Relaxed structures from a DFT study of S substituting for Al at the coincidence interface of RuAl(110) with N-terminated TiN(111)

They can include metastable forms and reference structures, such as a clean host or a free molecule. Learned potentials proposed many of the starting structures, and made any amorphous part.

A periodic cell (Al77N84Ru78STi63), relaxed in r2SCAN with the first 68 atoms held:
303
Lattice="-2.9827 8.4365 0 -17.8964 -4.2182 0 0.0428 -0.6317 20.9972" pbc="T T T"
Ti -6.276 -0.769 17.341
Ti -1.321 0.802 17.264
Ti -15.205 1.019 17.34
Ti -4.257 1.421 17.283
Ti -18.213 1.636 17.342
Ti -11.225 5.445 17.327
Ti -3.301 6.458 17.33
Ti -16.229 -4.036 17.393
Ti -11.24 -2.417 17.398
Ti -17.233 -1.185 17.447
Ti -9.238 -0.168 17.371
Ti -12.188 0.432 17.402
Ti -7.21 2.055 17.411
Ti -16.2 3.789 17.416
Ti -5.223 4.242 17.444
Ti -8.235 4.855 17.353
Ti -6.272 7.06 17.384
Ti -14.247 -1.791 17.511
Ti -10.185 2.658 17.452
Ti -13.209 3.204 17.458
Ti -2.273 3.633 17.485
N -17.883 -4.485 18.329
N -19.894 1.172 18.316
N -3.921 3.05 18.325
N -17.866 3.3 18.32
N -6.909 3.782 18.322
N -18.877 -1.853 18.401
N -2.942 0.342 18.428
N -14.887 2.618 18.404
N -9.933 4.431 18.433
N -4.916 5.973 18.383
N -15.898 -2.361 18.492
N -10.828 -0.698 18.526
N -16.986 0.495 18.493
N -5.899 0.877 18.505
N -8.864 1.602 18.53
N -11.845 2.06 18.506
N -12.892 4.904 18.521
N -12.853 -2.908 18.565
N -7.933 -1.406 18.616
N -13.88 -0.031 18.613
N -7.905 6.545 18.618
Ru -12.301 -0.96 19.931
Ru -15.267 -0.964 19.99
Ru -9.402 -0.799 20.03
Ru -6.415 -0.804 19.986
Al -1.974 1.276 20.005
Ru -18.279 -0.886 20.083
Ru -3.489 -0.833 20.1
Al -13.861 1.266 20.127
Ru -9.4 3.31 20.069
Ru -12.399 3.364 20.076
Al -10.833 5.459 20.068
Al -16.813 -3.007 20.161
Al -10.811 -3.02 20.215
Al -19.839 1.221 20.199
Al -16.813 1.253 20.227
Al -10.934 1.277 20.153
Al -7.927 1.266 20.227
Al -4.974 1.277 20.187
Ru -18.278 3.332 20.22
Ru -3.528 3.348 20.229
Ru -15.349 3.351 20.187
Ru -6.46 3.392 20.171
Al -7.901 5.463 20.235
Al -4.966 5.511 20.235
Ru -3.383 7.598 20.181
Al -13.825 -3.034 20.267
Ru -18.414 -2.36 1.167
Ru -15.414 -2.363 1.217
Ru -12.385 -2.333 1.228
Al -16.876 -0.257 1.248
Al -13.916 -0.261 1.242
Ru -15.367 1.831 1.182
Ru -12.413 1.831 1.16
Ru -9.449 1.831 1.209
Ru -18.373 1.862 1.207
Ru -6.461 1.86 1.221
Ru -3.458 1.89 1.181
Al -13.87 3.97 1.244
Al -10.921 3.962 1.208
Ru -12.386 6.109 1.186
Ru -9.461 6.09 1.155
Ru -6.479 6.091 1.247
Ru -3.48 6.078 1.212
Al -10.932 -0.246 1.265
Al -7.91 -0.244 1.274
Al -4.969 -0.235 1.275
Al -2.029 -0.243 1.259
Al -19.903 3.966 1.307
Al -16.863 3.97 1.318
Al -7.974 3.968 1.272
Al -4.992 3.982 1.349
Al -1.935 3.981 1.267
Al -16.921 -2.362 3.325
Al -13.904 -2.362 3.336
Al -10.9 -2.36 3.332
Ru -15.404 -0.253 3.343
Ru -12.429 -0.239 3.339
Al -19.875 1.865 3.341
Al -16.884 1.862 3.329
Al -13.898 1.857 3.33
Al -10.936 1.853 3.342
Al -4.947 1.862 3.338
Al -1.992 1.862 3.33
Ru -12.415 3.95 3.318
Ru -9.439 3.951 3.326
Al -10.919 6.071 3.325
Al -7.972 6.073 3.332
Al -4.965 6.074 3.346
Ru -18.382 -0.25 3.354
Ru -6.452 -0.253 3.36
Ru -9.417 -0.241 3.353
Ru -3.478 -0.246 3.357
Al -7.946 1.856 3.355
Ru -18.386 3.973 3.367
Ru -15.379 3.965 3.353
Ru -6.471 3.962 3.382
Ru -3.458 3.966 3.371
Ru -3.493 8.191 3.357
Ru -18.408 -2.36 5.45
Ru -15.407 -2.365 5.428
Ru -12.411 -2.382 5.44
Ru -9.429 -2.362 5.448
Al -10.932 -0.334 5.374
Ru -15.388 1.854 5.444
Al -10.936 4.036 5.379
Ru -6.466 6.069 5.445
Al -16.899 -0.253 5.478
Al -13.906 -0.254 5.462
Al -4.968 -0.251 5.474
Al -2.009 -0.254 5.467
Al -7.934 -0.249 5.48
Ru -18.384 1.856 5.458
Ru -9.483 1.858 5.515
Ru -6.446 1.855 5.458
Ru -3.483 1.862 5.481
Al -19.886 3.967 5.458
Al -16.873 3.956 5.469
Al -13.892 3.954 5.466
Al -7.968 3.955 5.47
Al -4.955 3.967 5.475
Al -1.987 3.968 5.484
Ru -9.435 6.073 5.46
Ru -3.475 6.074 5.456
Ru -12.35 1.858 5.55
S -10.901 1.82 7.384
Al -16.922 -2.366 7.487
Al -10.873 -2.372 7.527
Al -13.888 -2.348 7.478
Al -7.813 1.85 7.539
Al -16.912 1.861 7.544
Al -7.992 6.037 7.527
Al -10.924 6.06 7.525
Al -4.96 6.07 7.538
Ru -15.406 -0.263 7.605
Ru -6.437 -0.286 7.644
Ru -3.512 -0.294 7.619
Ru -0.525 -0.278 7.572
Ru -18.419 -0.229 7.623
Ru -12.375 -0.22 7.571
Ru -9.483 -0.167 7.557
Al -14.031 1.85 7.562
Al -19.874 1.866 7.552
Al -4.964 1.856 7.588
Al -2.025 1.85 7.556
Ru -9.512 3.849 7.588
Ru -12.409 3.919 7.594
Ru -18.373 3.969 7.576
Ru -15.37 3.977 7.627
Ru -6.45 3.994 7.591
Ru -3.478 3.992 7.645
Ru -12.159 1.848 9.423
Al -19.911 4.011 9.527
Ru -18.394 -2.386 9.613
Ru -15.449 -2.356 9.581
Ru -12.482 -2.42 9.586
Al -10.905 -0.426 9.632
Al -16.93 -0.29 9.576
Al -7.956 -0.275 9.554
Al -13.86 -0.218 9.599
Al -2.06 -0.23 9.583
Ru -9.41 1.78 9.594
Al -7.937 3.909 9.562
Al -4.912 3.916 9.644
Al -16.939 3.969 9.624
Ru -9.388 -2.409 9.652
Al -5.014 -0.266 9.728
Ru -3.447 1.828 9.721
Ru -15.486 1.857 9.716
Ru -6.437 1.884 9.729
Al -1.982 3.923 9.676
Al -10.899 3.988 9.702
Ru -18.477 1.936 9.801
Al -13.845 3.882 9.779
Ru -9.415 5.991 9.801
Ru -6.45 5.979 9.766
Ru -3.544 6.152 9.862
N -7.947 -1.331 11.182
N -0.005 -0.315 11.229
N -1.965 5.238 11.182
N -7.91 6.623 11.183
N -2.948 0.3 11.278
N -16.742 0.494 11.299
N -3.996 3.145 11.29
N -17.839 3.343 11.301
N -6.975 3.611 11.259
N -9.932 4.349 11.321
N -12.87 4.857 11.344
N -5.017 5.911 11.266
N -18.849 -1.623 11.389
N -5.912 0.779 11.37
N -8.937 1.446 11.447
N -11.923 2.165 11.404
N -14.845 2.835 11.383
N -12.859 -2.955 11.458
N -15.872 -2.307 11.473
N -10.918 -0.737 11.481
N -13.847 -0.177 11.481
Ti -13.547 1.572 12.299
Ti -2.631 2.003 12.336
Ti -16.496 2.176 12.349
Ti -5.656 2.554 12.348
Ti -19.487 2.783 12.29
Ti -14.522 -3.411 12.394
Ti -17.536 -2.799 12.382
Ti -9.56 -1.849 12.408
Ti -7.613 0.362 12.435
Ti -10.617 0.984 12.365
Ti -8.628 3.159 12.384
Ti -3.648 4.777 12.392
Ti -6.599 5.38 12.431
Ti -4.6 7.627 12.399
Ti -12.543 -1.249 12.47
Ti -15.524 -0.646 12.463
Ti -4.619 -0.233 12.468
Ti -18.533 -0.028 12.454
Ti -11.584 3.785 12.53
Ti -14.512 4.407 12.516
Ti -9.564 5.988 12.46
N -1.312 0.848 13.639
N -18.187 1.665 13.627
N -2.294 3.662 13.646
N -5.276 4.234 13.636
N -3.286 6.457 13.606
N -6.274 7.04 13.643
N -16.219 -4.012 13.665
N -11.216 -2.381 13.749
N -14.206 -1.806 13.742
N -17.196 -1.173 13.691
N -6.277 -0.786 13.686
N -9.244 -0.181 13.716
N -12.224 0.438 13.737
N -15.197 1.049 13.695
N -4.283 1.447 13.656
N -7.262 2.028 13.679
N -10.235 2.63 13.713
N -13.207 3.227 13.734
N -16.196 3.84 13.727
N -8.25 4.842 13.653
N -11.228 5.469 13.694
Ti -17.864 -4.542 14.817
Ti -2.967 0.266 14.842
Ti -15.879 -2.306 14.933
Ti -18.875 -1.708 14.866
Ti -7.906 -1.322 14.906
Ti -10.86 -0.721 14.931
Ti -13.873 -0.128 14.938
Ti -16.869 0.498 14.897
Ti -5.946 0.883 14.889
Ti -19.862 1.122 14.857
Ti -8.913 1.505 14.925
Ti -11.901 2.1 14.939
Ti -14.855 2.701 14.921
Ti -3.94 3.115 14.856
Ti -17.855 3.295 14.86
Ti -6.927 3.713 14.87
Ti -9.893 4.331 14.91
Ti -4.978 5.931 14.867
Ti -7.937 6.536 14.89
Ti -12.89 -2.905 14.977
Ti -12.875 4.945 14.955
N -1.641 -0.85 16.046
N -14.532 -3.433 16.126
N -17.536 -2.849 16.061
N -4.615 -0.255 16.104
N -18.536 -0.057 16.099
N -7.591 0.373 16.145
N -13.546 1.548 16.149
N -2.63 1.981 16.052
N -16.539 2.166 16.104
N -5.604 2.583 16.081
N -19.527 2.795 16.051
N -8.58 3.186 16.117
N -11.557 3.766 16.14
N -3.619 4.78 16.057
N -6.593 5.398 16.08
N -9.565 6.005 16.112
N -9.567 -1.828 16.154
N -12.554 -1.248 16.189
N -15.546 -0.674 16.166
N -10.563 0.978 16.159
N -14.528 4.362 16.155

A periodic cell (Al77N84Ru78STi63), relaxed in r2SCAN with the first 68 atoms held:
303
Lattice="-2.9827 8.4365 0 -17.8964 -4.2182 0 0.0428 -0.6317 20.9972" pbc="T T T"
Ti -6.276 -0.769 17.341
Ti -1.321 0.802 17.264
Ti -15.205 1.019 17.34
Ti -4.257 1.421 17.283
Ti -18.213 1.636 17.342
Ti -11.225 5.445 17.327
Ti -3.301 6.458 17.33
Ti -16.229 -4.036 17.393
Ti -11.24 -2.417 17.398
Ti -17.233 -1.185 17.447
Ti -9.238 -0.168 17.371
Ti -12.188 0.432 17.402
Ti -7.21 2.055 17.411
Ti -16.2 3.789 17.416
Ti -5.223 4.242 17.444
Ti -8.235 4.855 17.353
Ti -6.272 7.06 17.384
Ti -14.247 -1.791 17.511
Ti -10.185 2.658 17.452
Ti -13.209 3.204 17.458
Ti -2.273 3.633 17.485
N -17.883 -4.485 18.329
N -19.894 1.172 18.316
N -3.921 3.05 18.325
N -17.866 3.3 18.32
N -6.909 3.782 18.322
N -18.877 -1.853 18.401
N -2.942 0.342 18.428
N -14.887 2.618 18.404
N -9.933 4.431 18.433
N -4.916 5.973 18.383
N -15.898 -2.361 18.492
N -10.828 -0.698 18.526
N -16.986 0.495 18.493
N -5.899 0.877 18.505
N -8.864 1.602 18.53
N -11.845 2.06 18.506
N -12.892 4.904 18.521
N -12.853 -2.908 18.565
N -7.933 -1.406 18.616
N -13.88 -0.031 18.613
N -7.905 6.545 18.618
Ru -12.301 -0.96 19.931
Ru -15.267 -0.964 19.99
Ru -9.402 -0.799 20.03
Ru -6.415 -0.804 19.986
Al -1.974 1.276 20.005
Ru -18.279 -0.886 20.083
Ru -3.489 -0.833 20.1
Al -13.861 1.266 20.127
Ru -9.4 3.31 20.069
Ru -12.399 3.364 20.076
Al -10.833 5.459 20.068
Al -16.813 -3.007 20.161
Al -10.811 -3.02 20.215
Al -19.839 1.221 20.199
Al -16.813 1.253 20.227
Al -10.934 1.277 20.153
Al -7.927 1.266 20.227
Al -4.974 1.277 20.187
Ru -18.278 3.332 20.22
Ru -3.528 3.348 20.229
Ru -15.349 3.351 20.187
Ru -6.46 3.392 20.171
Al -7.901 5.463 20.235
Al -4.966 5.511 20.235
Ru -3.383 7.598 20.181
Al -13.825 -3.034 20.267
Ru -18.414 -2.359 1.166
Ru -15.414 -2.361 1.219
Ru -12.383 -2.335 1.231
Al -16.876 -0.254 1.247
Al -13.915 -0.26 1.242
Ru -15.367 1.836 1.182
Ru -12.414 1.831 1.159
Ru -9.449 1.83 1.208
Ru -18.375 1.862 1.205
Ru -6.461 1.863 1.22
Ru -3.459 1.891 1.182
Al -13.865 3.971 1.246
Al -10.918 3.963 1.205
Ru -12.386 6.11 1.186
Ru -9.463 6.094 1.156
Ru -6.481 6.091 1.247
Ru -3.482 6.08 1.211
Al -10.934 -0.247 1.266
Al -7.911 -0.242 1.274
Al -4.97 -0.232 1.274
Al -2.03 -0.242 1.26
Al -19.903 3.967 1.307
Al -16.871 3.972 1.313
Al -7.982 3.969 1.278
Al -4.991 3.983 1.347
Al -1.938 3.982 1.266
Al -16.924 -2.359 3.321
Al -13.895 -2.36 3.347
Ru -15.405 -0.251 3.342
Ru -12.429 -0.259 3.343
Al -19.877 1.868 3.34
Al -16.888 1.864 3.323
Al -13.904 1.86 3.32
Al -10.937 1.854 3.331
Al -7.945 1.859 3.347
Al -4.951 1.867 3.342
Al -1.993 1.864 3.331
Ru -15.391 3.981 3.344
Ru -12.4 3.972 3.313
Ru -9.454 3.963 3.337
Al -10.928 6.076 3.337
Al -7.974 6.076 3.331
Al -4.967 6.077 3.345
Al -10.903 -2.359 3.352
Ru -9.419 -0.26 3.351
Ru -18.385 -0.248 3.351
Ru -6.454 -0.245 3.358
Ru -3.482 -0.243 3.358
Ru -18.386 3.974 3.368
Ru -6.47 3.965 3.378
Ru -3.461 3.969 3.371
Ru -3.495 8.193 3.357
Ru -15.399 -2.364 5.414
Al -10.928 -0.172 5.373
Ru -15.418 1.843 5.448
Ru -9.426 1.87 5.448
Al -13.914 3.89 5.382
Ru -9.452 6.08 5.441
Ru -6.464 6.081 5.442
Ru -18.406 -2.36 5.45
Ru -9.477 -2.369 5.514
Al -16.908 -0.261 5.472
Al -13.904 -0.261 5.462
Al -7.942 -0.251 5.48
Al -4.974 -0.248 5.475
Al -2.008 -0.247 5.467
Ru -18.385 1.859 5.457
Ru -12.434 1.869 5.451
Ru -6.447 1.86 5.472
Ru -3.485 1.866 5.482
Al -19.886 3.97 5.459
Al -16.869 3.971 5.464
Al -10.955 3.972 5.467
Al -7.957 3.975 5.463
Al -4.957 3.972 5.475
Al -1.987 3.97 5.482
Ru -3.476 6.079 5.456
Ru -12.327 -2.372 5.558
Al -16.913 -2.36 7.482
Al -13.994 -2.361 7.481
S -10.883 -2.34 7.464
Al -7.922 1.848 7.524
Al -13.944 1.852 7.533
Al -10.92 1.856 7.466
Al -7.977 6.068 7.519
Al -4.962 6.074 7.537
Ru -9.508 -0.393 7.565
Ru -12.378 -0.299 7.581
Ru -6.443 -0.257 7.644
Ru -3.511 -0.281 7.618
Ru -0.523 -0.273 7.573
Ru -18.418 -0.223 7.621
Ru -15.407 -0.238 7.588
Al -19.877 1.866 7.553
Al -16.908 1.871 7.553
Al -4.97 1.868 7.594
Al -2.021 1.857 7.556
Ru -18.373 3.955 7.578
Ru -15.371 3.976 7.605
Ru -9.453 3.959 7.585
Ru -6.447 3.994 7.592
Ru -3.476 3.996 7.644
Ru -12.544 4.105 7.623
Al -10.828 6.07 7.554
Ru -12.337 -2.425 9.434
Ru -12.332 1.866 9.545
Al -19.907 4.012 9.528
Ru -18.383 -2.377 9.61
Ru -15.456 -2.35 9.588
Al -16.921 -0.274 9.565
Al -13.878 -0.262 9.592
Al -7.962 -0.259 9.552
Al -2.055 -0.22 9.581
Ru -9.382 1.799 9.606
Al -10.902 3.929 9.611
Al -7.926 3.931 9.566
Al -4.913 3.92 9.643
Al -16.905 4.008 9.641
Ru -9.404 -2.373 9.699
Al -5.019 -0.261 9.727
Al -10.895 -0.233 9.653
Ru -3.443 1.835 9.723
Ru -15.467 1.869 9.704
Ru -6.448 1.888 9.725
Al -1.978 3.93 9.673
Ru -18.466 1.946 9.808
Ru -9.427 5.997 9.814
Ru -6.446 5.993 9.767
Al -13.856 3.865 9.905
Ru -3.543 6.157 9.862
N -7.954 -1.347 11.164
N -0.002 -0.317 11.229
N -1.962 5.24 11.181
N -7.909 6.619 11.186
N -2.945 0.302 11.277
N -16.75 0.497 11.294
N -3.996 3.146 11.29
N -17.829 3.348 11.299
N -6.977 3.608 11.262
N -9.951 4.334 11.292
N -5.014 5.908 11.268
N -12.824 -2.963 11.379
N -18.849 -1.626 11.389
N -5.912 0.775 11.363
N -14.85 2.831 11.402
N -12.893 4.864 11.38
N -15.865 -2.313 11.483
N -10.902 -0.74 11.464
N -13.835 -0.176 11.474
N -8.937 1.43 11.474
N -11.925 2.158 11.473
Ti -13.556 1.567 12.332
Ti -2.63 2.004 12.337
Ti -5.655 2.55 12.344
Ti -19.482 2.784 12.288
Ti -14.502 -3.41 12.373
Ti -17.535 -2.799 12.381
Ti -9.567 -1.854 12.422
Ti -12.533 -1.264 12.427
Ti -15.519 -0.647 12.446
Ti -7.609 0.357 12.438
Ti -10.612 0.985 12.378
Ti -16.497 2.171 12.351
Ti -8.631 3.155 12.375
Ti -3.649 4.776 12.393
Ti -6.601 5.377 12.428
Ti -4.597 7.626 12.397
Ti -4.615 -0.236 12.466
Ti -18.533 -0.028 12.452
Ti -11.582 3.79 12.521
Ti -9.565 5.977 12.457
Ti -14.528 4.407 12.558
N -1.31 0.847 13.639
N -18.188 1.665 13.627
N -2.292 3.662 13.646
N -5.276 4.232 13.636
N -8.25 4.838 13.65
N -3.284 6.458 13.605
N -6.274 7.038 13.642
N -16.213 -4.01 13.662
N -11.22 -2.375 13.749
N -14.198 -1.806 13.73
N -17.192 -1.173 13.688
N -6.277 -0.792 13.683
N -9.242 -0.187 13.725
N -12.223 0.426 13.742
N -15.199 1.045 13.697
N -4.283 1.445 13.655
N -7.26 2.024 13.678
N -10.233 2.631 13.721
N -13.207 3.228 13.748
N -16.2 3.845 13.722
N -11.225 5.467 13.698
Ti -17.861 -4.542 14.815
Ti -2.967 0.265 14.841
Ti -15.877 -2.306 14.929
Ti -18.875 -1.708 14.867
Ti -7.902 -1.322 14.912
Ti -10.865 -0.724 14.932
Ti -13.87 -0.13 14.933
Ti -16.867 0.496 14.895
Ti -5.945 0.879 14.887
Ti -19.863 1.123 14.857
Ti -8.908 1.499 14.931
Ti -11.903 2.103 14.943
Ti -14.859 2.7 14.933
Ti -3.94 3.113 14.857
Ti -17.852 3.301 14.856
Ti -6.928 3.711 14.867
Ti -9.892 4.329 14.91
Ti -4.979 5.93 14.867
Ti -7.937 6.534 14.889
Ti -12.89 -2.899 14.973
Ti -12.871 4.942 14.961
N -1.639 -0.851 16.045
N -19.527 2.796 16.05
N -14.532 -3.431 16.125
N -17.533 -2.848 16.059
N -4.614 -0.256 16.103
N -18.535 -0.057 16.098
N -7.589 0.372 16.146
N -13.546 1.545 16.149
N -2.629 1.981 16.052
N -16.541 2.165 16.105
N -5.604 2.582 16.08
N -8.579 3.186 16.117
N -11.555 3.765 16.143
N -3.618 4.78 16.056
N -6.592 5.397 16.079
N -9.563 6.003 16.113
N -9.566 -1.827 16.156
N -12.555 -1.248 16.19
N -15.545 -0.675 16.164
N -10.563 0.977 16.16
N -14.529 4.363 16.157

A periodic cell (Al77N84Ru78STi63), relaxed in r2SCAN with the first 68 atoms held:
303
Lattice="-2.9827 8.4365 0 -17.8964 -4.2182 0 0.0428 -0.6317 20.9972" pbc="T T T"
Ti -6.276 -0.769 17.341
Ti -1.321 0.802 17.264
Ti -15.205 1.019 17.34
Ti -4.257 1.421 17.283
Ti -18.213 1.636 17.342
Ti -11.225 5.445 17.327
Ti -3.301 6.458 17.33
Ti -16.229 -4.036 17.393
Ti -11.24 -2.417 17.398
Ti -17.233 -1.185 17.447
Ti -9.238 -0.168 17.371
Ti -12.188 0.432 17.402
Ti -7.21 2.055 17.411
Ti -16.2 3.789 17.416
Ti -5.223 4.242 17.444
Ti -8.235 4.855 17.353
Ti -6.272 7.06 17.384
Ti -14.247 -1.791 17.511
Ti -10.185 2.658 17.452
Ti -13.209 3.204 17.458
Ti -2.273 3.633 17.485
N -17.883 -4.485 18.329
N -19.894 1.172 18.316
N -3.921 3.05 18.325
N -17.866 3.3 18.32
N -6.909 3.782 18.322
N -18.877 -1.853 18.401
N -2.942 0.342 18.428
N -14.887 2.618 18.404
N -9.933 4.431 18.433
N -4.916 5.973 18.383
N -15.898 -2.361 18.492
N -10.828 -0.698 18.526
N -16.986 0.495 18.493
N -5.899 0.877 18.505
N -8.864 1.602 18.53
N -11.845 2.06 18.506
N -12.892 4.904 18.521
N -12.853 -2.908 18.565
N -7.933 -1.406 18.616
N -13.88 -0.031 18.613
N -7.905 6.545 18.618
Ru -12.301 -0.96 19.931
Ru -15.267 -0.964 19.99
Ru -9.402 -0.799 20.03
Ru -6.415 -0.804 19.986
Al -1.974 1.276 20.005
Ru -18.279 -0.886 20.083
Ru -3.489 -0.833 20.1
Al -13.861 1.266 20.127
Ru -9.4 3.31 20.069
Ru -12.399 3.364 20.076
Al -10.833 5.459 20.068
Al -16.813 -3.007 20.161
Al -10.811 -3.02 20.215
Al -19.839 1.221 20.199
Al -16.813 1.253 20.227
Al -10.934 1.277 20.153
Al -7.927 1.266 20.227
Al -4.974 1.277 20.187
Ru -18.278 3.332 20.22
Ru -3.528 3.348 20.229
Ru -15.349 3.351 20.187
Ru -6.46 3.392 20.171
Al -7.901 5.463 20.235
Al -4.966 5.511 20.235
Ru -3.383 7.598 20.181
Al -13.825 -3.034 20.267
Ru -18.409 -2.357 1.164
Ru -15.407 -2.359 1.214
Ru -12.375 -2.336 1.223
Al -16.871 -0.255 1.244
Al -13.901 -0.261 1.24
Ru -15.357 1.832 1.175
Ru -12.405 1.832 1.156
Ru -9.441 1.834 1.208
Ru -18.368 1.862 1.201
Ru -6.453 1.863 1.22
Ru -3.453 1.892 1.18
Al -13.85 3.971 1.233
Al -10.911 3.965 1.204
Ru -12.377 6.113 1.182
Ru -9.456 6.095 1.155
Ru -6.476 6.091 1.244
Ru -3.475 6.079 1.208
Al -10.922 -0.245 1.261
Al -7.905 -0.24 1.276
Al -4.961 -0.232 1.271
Al -2.026 -0.24 1.256
Al -19.898 3.968 1.3
Al -16.859 3.97 1.31
Al -7.971 3.97 1.276
Al -4.984 3.983 1.347
Al -1.93 3.982 1.268
Al -16.909 -2.359 3.322
Al -13.881 -2.362 3.327
Al -10.884 -2.356 3.332
Ru -15.387 -0.254 3.331
Ru -12.402 -0.249 3.338
Al -19.861 1.865 3.337
Al -16.864 1.861 3.312
Al -13.888 1.854 3.315
Al -10.921 1.856 3.324
Al -7.924 1.861 3.341
Al -4.932 1.869 3.345
Al -1.982 1.867 3.329
Ru -15.347 3.968 3.321
Ru -12.389 3.965 3.313
Ru -9.437 3.967 3.33
Al -10.905 6.08 3.326
Al -7.958 6.077 3.332
Al -4.96 6.078 3.334
Ru -3.484 8.196 3.345
Ru -18.368 -0.251 3.351
Ru -9.412 -0.249 3.356
Ru -6.434 -0.244 3.354
Ru -3.471 -0.241 3.356
Ru -18.372 3.973 3.35
Ru -6.455 3.966 3.379
Ru -3.449 3.971 3.372
Ru -15.373 -2.356 5.411
Ru -12.374 -2.353 5.436
Ru -9.41 -2.363 5.442
Al -10.903 -0.242 5.45
Ru -18.341 1.862 5.44
Ru -15.383 1.853 5.441
Ru -12.409 1.863 5.423
Ru -9.402 1.865 5.423
Al -19.88 3.972 5.412
Al -16.8 3.978 5.384
Ru -9.424 6.077 5.447
Ru -6.444 6.078 5.443
Ru -3.475 6.084 5.438
Ru -18.394 -2.359 5.458
Al -13.892 -0.25 5.455
Al -16.885 -0.248 5.471
Al -7.899 -0.246 5.47
Al -4.948 -0.248 5.48
Al -1.99 -0.245 5.455
Ru -6.42 1.863 5.47
Ru -3.457 1.864 5.494
Al -13.88 3.965 5.456
Al -10.923 3.964 5.455
Al -7.933 3.971 5.461
Al -4.93 3.968 5.484
Al -1.965 3.971 5.483
Al -16.906 -2.265 7.423
Al -19.88 1.798 7.429
Al -10.868 -2.364 7.54
Al -13.855 -2.339 7.493
Al -13.93 1.855 7.523
Al -10.881 1.853 7.454
Al -7.889 1.858 7.524
Ru -18.315 3.973 7.475
Al -10.904 6.066 7.529
Al -7.954 6.072 7.521
Al -4.936 6.055 7.539
Ru -9.389 -0.26 7.551
Ru -6.399 -0.266 7.649
Ru -3.456 -0.288 7.618
Ru -0.437 -0.314 7.626
Ru -15.387 -0.245 7.604
Ru -12.386 -0.24 7.578
Al -1.97 1.841 7.583
Al -16.884 1.857 7.567
Al -4.941 1.857 7.597
Ru -12.414 3.947 7.606
Ru -15.367 3.967 7.6
Ru -9.412 3.97 7.577
Ru -6.419 3.993 7.597
Ru -18.4 -0.216 7.694
Ru -3.441 3.969 7.662
S -19.698 4.155 9.128
Ru -15.465 -2.443 9.554
Ru -12.444 -2.385 9.622
Al -16.885 -0.284 9.618
Al -13.878 -0.255 9.594
Al -10.864 -0.3 9.557
Al -7.923 -0.258 9.561
Al -2.081 -0.262 9.634
Ru -9.368 1.808 9.621
Ru -12.308 1.859 9.565
Al -10.859 3.922 9.604
Al -7.911 3.92 9.566
Al -4.875 3.927 9.649
Ru -18.294 -2.567 9.671
Ru -9.363 -2.396 9.697
Al -4.988 -0.259 9.737
Ru -3.405 1.826 9.724
Ru -15.4 1.874 9.713
Ru -6.415 1.891 9.722
Ru -18.699 2.175 9.686
Al -16.83 3.967 9.66
Al -13.849 3.941 9.769
Al -1.909 3.876 9.767
Ru -9.42 6.003 9.81
Ru -6.446 5.979 9.773
Ru -3.556 6.153 9.873
N -7.941 -1.341 11.177
N -1.961 5.269 11.167
N -7.916 6.615 11.182
N -18.87 -1.587 11.346
N -0.118 -0.256 11.337
N -2.992 0.306 11.299
N -16.778 0.466 11.35
N -3.998 3.142 11.292
N -17.823 3.315 11.299
N -6.982 3.607 11.268
N -9.949 4.329 11.292
N -5.026 5.92 11.276
N -10.939 -0.772 11.407
N -5.922 0.778 11.373
N -14.871 2.828 11.41
N -12.908 4.86 11.367
N -12.882 -2.975 11.469
N -15.87 -2.299 11.486
N -13.863 -0.176 11.478
N -8.94 1.424 11.477
N -11.93 2.151 11.475
Ti -19.585 2.83 12.206
Ti -10.626 0.96 12.348
Ti -13.575 1.573 12.324
Ti -14.552 -3.421 12.385
Ti -17.563 -2.789 12.353
Ti -9.578 -1.858 12.411
Ti -7.616 0.349 12.443
Ti -2.656 2.013 12.354
Ti -16.531 2.176 12.364
Ti -5.668 2.55 12.351
Ti -8.638 3.15 12.384
Ti -3.66 4.775 12.409
Ti -6.611 5.373 12.432
Ti -4.643 7.634 12.436
Ti -12.551 -1.258 12.462
Ti -15.533 -0.641 12.465
Ti -4.637 -0.232 12.48
Ti -18.524 -0.027 12.492
Ti -11.59 3.783 12.508
Ti -14.532 4.397 12.531
Ti -9.575 5.972 12.457
N -18.202 1.668 13.643
N -2.308 3.667 13.646
N -5.285 4.235 13.638
N -3.293 6.461 13.605
N -16.238 -4.01 13.658
N -11.226 -2.38 13.747
N -17.21 -1.171 13.7
N -6.29 -0.796 13.69
N -9.257 -0.192 13.715
N -12.227 0.424 13.738
N -1.332 0.86 13.661
N -15.205 1.039 13.709
N -4.297 1.447 13.665
N -7.268 2.023 13.682
N -10.243 2.625 13.716
N -13.215 3.226 13.745
N -16.211 3.836 13.736
N -8.259 4.835 13.652
N -11.234 5.462 13.691
N -6.298 7.039 13.659
N -14.211 -1.809 13.751
Ti -17.868 -4.54 14.823
Ti -15.891 -2.297 14.929
Ti -18.891 -1.7 14.871
Ti -7.913 -1.326 14.909
Ti -10.867 -0.724 14.928
Ti -13.869 -0.136 14.946
Ti -2.99 0.266 14.86
Ti -16.855 0.491 14.921
Ti -5.956 0.881 14.892
Ti -19.867 1.124 14.854
Ti -8.918 1.496 14.926
Ti -11.902 2.094 14.939
Ti -14.87 2.697 14.933
Ti -3.945 3.118 14.859
Ti -17.862 3.282 14.863
Ti -6.936 3.711 14.87
Ti -9.901 4.328 14.907
Ti -4.992 5.931 14.875
Ti -7.947 6.531 14.893
Ti -12.898 -2.913 14.979
Ti -12.879 4.941 14.952
N -14.538 -3.435 16.125
N -17.539 -2.849 16.062
N -1.648 -0.85 16.05
N -4.625 -0.257 16.109
N -18.541 -0.055 16.101
N -7.595 0.371 16.147
N -2.636 1.982 16.058
N -16.544 2.167 16.109
N -5.61 2.581 16.083
N -19.534 2.798 16.051
N -8.585 3.184 16.115
N -11.56 3.763 16.14
N -3.624 4.783 16.058
N -6.6 5.396 16.084
N -9.573 5.999 16.113
N -9.57 -1.831 16.155
N -12.557 -1.252 16.189
N -15.547 -0.677 16.173
N -10.566 0.975 16.159
N -13.546 1.545 16.15
N -14.53 4.361 16.158
